Relaxed surfaces of NbTeI3 (P2/c)

Miller indices refer to the conventional cell with roughly a = 7.2 Å, b = 7.5 Å, c = 13.6 Å, beta = 99.2°. A slab's termination, or an adsorbate's site, needn't be the most stable one. Unless it was free, the lattice is the bulk crystal's, which may come from another functional.

A (010) slab (24 I, 8 Nb and 8 Te atoms), relaxed in r2SCAN+rVV10:
40
Lattice="7.1607 0 0 2.0016 13.3621 0 0 0 28.4507" pbc="T T F"
Te 1.667 2.655 7.409
Te 6.494 4.026 7.409
I 4.687 0.953 8.312
I 3.474 5.728 8.312
I 7.152 7.26 9.087
I 3.011 12.783 9.087
Nb 6.999 2.044 9.427
Nb 1.162 4.637 9.427
I 3.228 9.256 9.978
I 6.935 10.787 9.978
I 2.239 2.581 10.981
I 5.923 4.1 10.981
Nb 7.993 8.733 11.543
Nb 2.17 11.31 11.543
I 6.174 0.59 11.894
I 1.988 6.091 11.894
I 5.692 7.632 12.692
I 4.471 12.411 12.692
Te 2.657 9.32 13.565
Te 7.506 10.723 13.565
Te 1.656 2.639 14.886
Te 6.505 4.042 14.886
I 4.691 0.951 15.758
I 3.47 5.73 15.758
I 7.174 7.271 16.556
I 2.989 12.772 16.556
Nb 6.993 2.052 16.907
Nb 1.169 4.629 16.907
I 3.24 9.262 17.47
I 6.924 10.781 17.47
I 2.227 2.575 18.473
I 5.934 4.106 18.473
Nb 8 8.725 19.024
Nb 2.163 11.318 19.024
I 6.151 0.579 19.364
I 2.011 6.102 19.364
I 5.688 7.634 20.139
I 4.475 12.41 20.139
Te 2.668 9.336 21.042
Te 7.495 10.707 21.042

A (100) slab (24 I, 8 Nb and 8 Te atoms), relaxed in r2SCAN+rVV10:
40
Lattice="7.4656 0 0 0 13.5112 0 0 0 27.0203" pbc="T T F"
I 2.141 5.019 7.328
I 5.325 11.775 7.328
I 7.04 1.786 8.111
I 0.426 8.541 8.111
Te 3.136 1.774 8.812
Te 4.33 8.529 8.812
I 6.033 5.243 8.917
I 1.432 11.999 8.917
Nb 1.084 3.688 9.502
Nb 6.381 10.444 9.502
Nb 1.067 0.928 10.454
Nb 6.399 7.683 10.454
I 1.412 6.129 11.024
I 6.054 12.884 11.024
Te 3.068 2.835 11.282
Te 4.398 9.591 11.282
I 6.97 2.807 11.791
I 0.496 9.563 11.791
I 5.287 6.241 12.584
I 2.179 12.997 12.584
I 2.179 4.088 14.436
I 5.287 10.843 14.436
I 6.97 0.766 15.23
I 0.496 7.522 15.23
Te 3.068 0.738 15.739
Te 4.398 7.493 15.739
I 6.054 4.2 15.997
I 1.412 10.956 15.997
Nb 1.067 2.645 16.566
Nb 6.399 9.401 16.566
Nb 6.381 6.64 17.518
Nb 1.084 13.396 17.518
I 1.432 5.085 18.103
I 6.033 11.841 18.103
Te 3.136 1.8 18.209
Te 4.33 8.555 18.209
I 7.04 1.787 18.909
I 0.426 8.543 18.909
I 5.325 5.31 19.693
I 2.141 12.065 19.693

A (110) slab (36 I, 12 Nb and 12 Te atoms), relaxed in r2SCAN+rVV10:
60
Lattice="10.3446 0 0 1.3856 13.4399 0 0 0 31.8349" pbc="T T F"
I 2.095 11.583 7.383
Te 10.315 8.596 7.765
I 0.795 5.211 8.991
I 1.645 1.622 9.087
Te 8.764 9.797 9.603
I 3.015 8.273 9.737
Nb 1.164 10.376 9.679
I 4.427 4.587 10.317
Nb 10.572 7.692 10.38
I 10.463 12.916 10.553
I 3.529 11.705 10.981
Nb 2.017 3.494 11.134
I 8.166 6.512 11.145
I 9.552 2.901 11.685
Nb 1.062 0.826 11.829
Te 3.769 1.392 12.036
I 10.994 9.535 12.427
I 1.458 5.993 12.487
I 7.379 11.17 12.541
Te 5.423 8.039 12.889
Te 2.158 2.633 13.792
I 6.166 4.647 14.173
I 1.667 12.91 14.151
I 7.026 1.105 14.255
Te 3.823 9.244 14.711
I 8.409 7.749 14.918
Nb 6.545 9.825 14.852
I 9.807 4.139 15.518
Nb 5.627 7.153 15.524
I 5.504 12.394 15.704
I 8.905 11.153 16.131
Nb 7.397 2.954 16.311
I 3.216 5.969 16.317
I 4.615 2.358 16.917
Nb 6.479 0.282 16.983
Te 9.2 0.864 17.124
I 5.997 9.002 17.58
I 6.857 5.461 17.662
I 2.398 10.637 17.684
Te 10.866 7.474 18.043
Te 7.601 2.068 18.946
I 1.221 4.115 19.348
I 7.03 12.377 19.294
I 2.029 0.572 19.408
Te 9.254 8.715 19.799
Nb 1.617 9.282 20.006
I 3.472 7.206 20.15
I 4.858 3.596 20.689
Nb 11.006 6.613 20.701
I 10.88 11.843 20.854
I 3.946 10.631 21.282
Nb 2.452 2.415 21.455
I 8.596 5.52 21.518
I 10.008 1.834 22.098
Te 4.259 0.31 22.232
Nb 2.901 13.172 22.156
I 1.034 8.485 22.748
I 1.884 4.896 22.844
Te 2.709 1.512 24.07
I 1.97 11.964 24.452

A (011) slab (24 I, 8 Nb and 8 Te atoms), relaxed in r2SCAN+rVV10:
40
Lattice="7.1607 0 0 2.0016 15.3062 0 0 0 26.1141" pbc="T T F"
I 4.994 1.211 7.323
I 6.267 4.767 7.457
I 1.197 0.062 8.033
I 7.148 12.944 8.237
I 3.438 11.191 8.293
Te 6.453 9.243 8.365
Nb 7.2 2.51 8.68
I 2.48 3.79 8.861
Te 1.619 8.031 9.023
Nb 5.921 0.115 9.729
Nb 8.296 10.774 9.8
Te 5.298 2.78 10.633
I 4.671 7 10.696
Nb 6.977 8.514 11.096
I 1.989 13.274 11.224
I 5.614 14.934 11.215
Te 0.5 1.602 11.322
I 5.902 11.071 11.424
I 0.982 6.063 12.128
I 2.224 9.75 12.153
I 4.937 4.815 13.961
I 6.179 8.503 13.986
I 1.259 3.495 14.69
Te 6.661 12.963 14.792
I 5.172 1.291 14.89
I 3.548 14.938 14.899
Nb 7.344 6.051 15.018
I 2.489 7.565 15.418
Te 1.863 11.785 15.481
Nb 6.026 3.791 16.314
Nb 8.401 14.45 16.385
Te 5.542 6.535 17.091
I 4.681 10.775 17.253
Nb 7.121 12.055 17.434
Te 0.707 5.322 17.749
I 3.723 3.374 17.821
I 7.174 1.621 17.877
I 5.964 14.503 18.081
I 8.055 9.798 18.657
I 2.167 13.354 18.791

A (111) slab (36 I, 12 Nb and 12 Te atoms), relaxed in r2SCAN+rVV10:
60
Lattice="10.3446 0 0 -4.0023 14.9087 0 0 0 29.8717" pbc="T T F"
I -2.334 13.392 7.371
I -1.879 9.709 8.032
I 0.742 1.953 8.478
Te -0.023 5.629 8.497
I 2.088 8.575 9.247
I 4.384 1.041 9.429
Nb -2.661 11.713 9.716
Nb -1.957 14.545 9.91
Te -0.046 12.404 10.092
I 5.609 13.53 10.112
I 2.978 4.604 10.241
Nb 0.187 3.846 10.62
Te -1.606 6.12 10.612
I 8.128 2.468 10.916
Nb 1.138 6.605 10.933
I 6.508 9.771 11.281
I 1.376 1.482 12.008
I 3.006 11.178 12.051
Te -1.742 12.856 12.145
I 3.503 7.353 12.641
I 0.111 8.685 12.664
Te 5.411 3.285 13.098
I 0.601 4.843 13.189
I 2.162 14.553 13.158
I 7.356 6.366 13.841
I 5.81 13.597 14.222
Nb 2.48 9.475 14.326
Te 5.201 9.98 14.642
Nb 3.397 12.221 14.598
I 8.403 2.319 14.882
I 0.619 11.454 14.989
Te 3.82 3.793 15.23
Nb 5.625 1.552 15.274
Nb 6.542 4.298 15.546
I 3.211 0.176 15.649
I 1.665 7.407 16.031
I -1.924 8.93 16.683
I 2.857 14.129 16.714
Te 3.61 10.488 16.774
I 8.91 5.088 17.207
I 5.518 6.42 17.231
Te 0.418 0.917 17.726
I 6.015 2.595 17.821
I -2.699 12.291 17.864
I 2.513 4.002 18.591
Nb 7.883 7.168 18.938
I 0.894 11.305 18.955
Te 0.283 7.653 19.26
Nb -1.51 9.927 19.252
I 6.043 9.169 19.631
I 3.412 0.243 19.76
Te 9.067 1.369 19.779
Nb -3.369 14.137 19.962
Nb 1.337 2.06 20.155
I 4.637 12.732 20.442
I 6.933 5.198 20.625
Te -1.301 8.144 21.375
I -2.065 11.82 21.394
I 0.556 4.064 21.839
I 1.01 0.381 22.501

A (11-1) slab (36 I, 12 Nb and 12 Te atoms), relaxed in r2SCAN+rVV10:
60
Lattice="10.3446 0 0 -3.5712 13.8711 0 0 0 30.603" pbc="T T F"
I 1.927 13.381 7.397
I -1.05 6.324 7.691
I 6.557 3.552 7.777
Te -0.11 10.664 8.896
Nb 7.068 5.9 9.2
I 6.483 8.571 9.152
I 4.196 5.572 9.651
I 3.627 1.91 9.903
Nb 1.091 13.065 9.99
Te -1.641 12.464 10.17
Nb 5.959 3.621 10.645
I 7.04 0.928 10.661
Te 8.672 4.198 10.794
I 2.971 11.143 10.781
I 0.78 7.986 11.312
Nb 0.202 10.821 11.651
Te 6.983 5.978 11.957
I 0.547 0.964 12.392
I 1.659 4.736 12.722
I 4.418 8.075 12.768
I -2.181 9.978 12.833
I 0.616 13.291 12.864
I 5.181 3.098 13.284
Nb 2.022 7.216 13.94
Te 5.383 12.051 13.889
I 1.469 10.047 14.25
I -0.744 6.89 14.743
I 9.08 3.285 14.888
Nb 10.091 0.567 15.042
Te 3.795 13.848 15.146
Te 3.84 5.571 15.457
Nb 1.116 4.981 15.561
I 2.126 2.264 15.715
I -1.965 12.53 15.86
I 6.167 9.373 16.353
Te 2.253 7.369 16.714
Nb 5.614 12.204 16.663
I 6.026 2.45 17.319
I 7.02 6.129 17.739
I -0.528 9.442 17.77
I 3.218 11.345 17.835
I 9.547 0.813 17.881
I 0.315 4.584 18.211
Te 0.653 13.442 18.646
Nb 7.433 8.599 18.952
I 6.855 11.434 19.291
Te 2.535 1.35 19.809
I 4.664 8.276 19.822
I 4.167 4.62 19.942
Nb 5.248 1.928 19.958
Te -1.068 6.956 20.433
Nb 6.544 6.354 20.613
I 7.58 3.639 20.7
I 3.439 13.848 20.952
Nb 0.568 13.519 21.403
I 1.153 10.849 21.451
Te 7.745 8.756 21.707
I 4.65 1.997 22.826
I -1.659 13.096 22.912
I 5.709 6.039 23.206

A (101) slab (24 I, 8 Nb and 8 Te atoms), relaxed in r2SCAN+rVV10:
40
Lattice="7.4656 0 0 0 16.2017 0 0 0 28.9048" pbc="T T F"
I 2.507 8.365 7.533
I 0.364 11.432 8.025
I 2.493 14.806 8.876
Te 3.925 11.489 9.184
Nb 1.891 9.756 9.786
Nb 1.566 12.61 10.311
I 6.462 14.215 10.287
I 0.692 1.385 11.109
I 2.19 7.428 11.231
I 7.297 10.584 11.522
Te 4.572 0.947 11.564
I 5.457 4.545 11.661
Te 3.382 11.041 11.8
I 1.669 14.116 12.73
Nb 6.645 15.749 12.76
Nb 6.499 2.442 13.112
I 1.479 4.152 13.391
I 6.854 7.414 14.049
I 5.589 13.469 14
Te 4.533 0.82 14.255
Te 2.933 7.287 14.65
I 0.612 0.692 14.856
I 1.877 10.838 14.905
I 5.986 3.954 15.514
Nb 0.967 5.665 15.793
Nb 0.821 8.559 16.145
I 5.797 10.192 16.175
Te 4.084 13.267 17.105
I 2.009 3.561 17.243
Te 2.893 7.159 17.341
I 0.168 13.724 17.383
I 5.276 0.678 17.674
I 6.774 6.721 17.796
I 1.004 10.093 18.617
Nb 5.899 11.698 18.593
Nb 5.575 14.551 19.118
Te 3.54 12.818 19.721
I 4.973 9.501 20.029
I 7.102 12.875 20.88
I 4.959 15.943 21.371

A (10-1) slab (24 I, 8 Nb and 8 Te atoms), relaxed in r2SCAN+rVV10:
40
Lattice="7.4656 0 0 0 14.3235 0 0 0 32.0645" pbc="T T F"
I 2.407 6.338 7.489
I 7.365 4.381 9.65
I 1.726 9.256 10
Nb 1.644 6.533 10.076
Te 3.52 4.483 10.619
I 5.467 0.798 10.684
I 1.543 1.717 12.011
Nb 1.251 4.594 12.224
I 7.158 6.939 12.214
Te 3.285 6.608 12.296
I 0.51 12.623 12.987
Nb 6.478 0.655 13.244
I 6.177 3.54 13.374
Te 4.421 12.968 13.509
I 2.216 9.282 14.116
I 2.178 4.294 14.852
Te 4.439 0.773 15.159
I 6.061 10.134 15.287
Nb 6.43 13.021 15.422
I 0.533 0.97 15.717
I 6.933 6.768 16.347
Nb 1.035 9.04 16.643
I 1.405 11.927 16.778
Te 3.026 6.965 16.906
I 5.288 3.444 17.212
I 5.25 12.779 17.948
Te 3.044 9.093 18.555
I 1.289 4.198 18.69
Nb 0.988 7.082 18.821
I 6.955 9.438 19.077
Te 4.18 1.129 19.769
Nb 6.215 3.144 19.841
I 0.308 0.799 19.85
I 5.922 6.021 20.054
Te 3.946 3.254 21.446
I 1.999 6.94 21.381
Nb 5.821 1.204 21.988
I 5.74 12.805 22.064
I 0.101 3.357 22.415
I 5.059 1.399 24.575
